Relaxed point defects in Sc3SbS6 (P-3)

Each is one defect in a periodic cell, named by the atoms that it adds and removes. Nearby atoms may have rearranged, and its site needn't be the most stable one. Unless it was free, the lattice is the bulk crystal's, which may come from another functional.

One S vacancy (S35Sb6Sc18), relaxed in r2SCAN+rVV10:
59
Lattice="-9.6478 -5.5701 0 9.6478 -5.5701 0 -19.2955 0 12.6276" pbc="T T T"
Sb 0.013 -7.414 0.818
Sb -3.174 -1.808 0.855
S -1.034 -9.413 1.843
S 2.284 -7.34 1.807
S -1.166 -5.473 1.791
S 5.261 -5.476 1.845
S -4.271 -3.815 1.84
S -4.3 -7.295 1.933
S 2.175 -3.675 1.927
S -0.883 -1.726 1.855
Sb -6.621 -7.061 2.945
Sc -3.231 -9.215 3.187
Sc -0.002 -3.706 3.204
Sc -6.31 -3.52 3.28
Sc -3.152 -5.573 3.43
Sc 3.176 -5.494 3.422
Sc -9.806 -5.524 3.57
S -2.219 -7.519 4.831
S -11.877 -5.437 4.845
S 1.027 -5.428 4.826
S -8.402 -3.748 4.758
S -2.016 -3.74 4.835
S -5.171 -9.426 4.891
S -8.793 -7.449 4.894
S -5.313 -5.318 4.853
S -5.47 -1.863 4.876
Sc -6.409 -7.44 5.924
Sc -9.637 -1.863 6.029
Sc -12.857 -7.448 6.091
Sc -9.651 -9.307 6.549
Sc -12.867 -3.695 6.563
Sc -6.455 -3.71 6.574
S -17.285 -7.382 7.728
S -20.332 -5.715 7.723
S -7.488 -5.708 7.696
S -17.039 -3.635 7.696
S -10.601 -3.622 7.715
S -14.059 -1.784 7.693
S -13.86 -9.176 7.76
S -10.859 -7.411 7.763
S -13.878 -5.702 7.781
Sc -22.504 -5.565 9.092
Sc -16.074 -5.563 9.095
Sc -9.645 -5.575 9.089
Sc -16.079 -1.859 9.301
Sc -19.298 -7.427 9.353
Sc -12.865 -7.427 9.415
S -18.33 -9.347 10.695
S -21.437 -7.296 10.704
S -24.509 -5.679 10.685
S -18.112 -5.633 10.709
S -11.696 -5.604 10.74
S -21.516 -3.776 10.728
S -15.166 -3.779 10.694
S -18.19 -1.675 10.698
S -15.021 -7.337 10.772
Sb -16.063 -9.38 11.692
Sb -19.229 -3.654 11.704
Sb -12.942 -3.681 11.705
